Relaxed structures from a DFT study of the reaction CH3OH* → CH2OH* + H* on Rh(111) precovered with 3.0 CH2CHCH2 per nm²

They can include metastable forms and reference structures, such as a clean host or a free molecule. Learned potentials proposed many of the starting structures, and made any amorphous part.

A slab (C9H15Rh64), relaxed in rev-vdW-DF2 with the first 32 atoms held:
88
Lattice="10.7803 0 0 -5.3901 9.336 0 0 0 25" pbc="T T F"
Rh 0 1.556 6
Rh 2.695 1.556 6
Rh 5.39 1.556 6
Rh 8.085 1.556 6
Rh -1.347 3.89 6
Rh 1.347 3.89 6
Rh 4.043 3.89 6
Rh 6.738 3.89 6
Rh -2.695 6.224 6
Rh 0 6.224 6
Rh 2.695 6.224 6
Rh 5.39 6.224 6
Rh -4.043 8.558 6
Rh -1.348 8.558 6
Rh 1.348 8.558 6
Rh 4.043 8.558 6
Rh 1.347 0.778 8.2
Rh 4.043 0.778 8.2
Rh 6.738 0.778 8.2
Rh 9.433 0.778 8.2
Rh 0 3.112 8.2
Rh 2.695 3.112 8.2
Rh 5.39 3.112 8.2
Rh 8.085 3.112 8.2
Rh -1.347 5.446 8.2
Rh 1.347 5.446 8.2
Rh 4.043 5.446 8.2
Rh 6.738 5.446 8.2
Rh -2.695 7.78 8.2
Rh 0 7.78 8.2
Rh 2.695 7.78 8.2
Rh 5.39 7.78 8.2
Rh -2.701 9.333 10.347
Rh 10.764 0.009 10.38
Rh -1.346 2.339 10.388
Rh 1.332 2.336 10.371
Rh 4.035 2.348 10.36
Rh 6.742 2.347 10.354
Rh -2.687 4.675 10.399
Rh -0.01 4.667 10.361
Rh 2.682 4.691 10.391
Rh 5.391 4.687 10.366
Rh -1.361 6.991 10.374
Rh 1.345 7.003 10.389
Rh 4.041 6.995 10.398
Rh 6.728 6.994 10.387
Rh 0.005 9.324 10.374
Rh 2.69 9.327 10.361
Rh 2.719 1.554 12.514
Rh 5.376 1.567 12.52
Rh 8.039 1.553 12.504
Rh 1.361 3.883 12.501
Rh 4.043 3.885 12.518
Rh 6.722 3.865 12.509
Rh -0.037 6.218 12.498
Rh -4.044 8.589 12.494
Rh -1.362 8.579 12.506
Rh 4.038 8.571 12.5
Rh -1.345 3.867 12.636
Rh 5.396 6.229 12.631
Rh 1.321 8.566 12.632
Rh 0.007 1.54 12.717
Rh -2.697 6.246 12.72
Rh 2.661 6.219 12.729
C -0.001 2.528 14.715
C -1.134 3.448 14.698
C 7.214 5.871 14.737
C 5.825 6.317 14.696
C 2.508 7.269 14.744
C 1.44 8.26 14.71
C -0.12 1.114 14.811
C 2.293 5.863 14.807
C -2.451 6.75 14.796
H 0.992 2.962 14.901
H 8.703 2.997 15.043
H 7.378 4.814 14.974
H 1.271 5.513 14.999
H 5.68 7.356 15.027
H 3.514 7.638 14.969
H -2.63 7.814 14.987
H 9.684 0.691 15.074
H 0.459 7.9 15.051
H 1.697 9.235 15.144
H 0.741 0.536 15.158
H -0.934 4.413 15.181
H 3.07 5.215 15.217
H 5.123 5.622 15.172
H -1.498 6.381 15.182
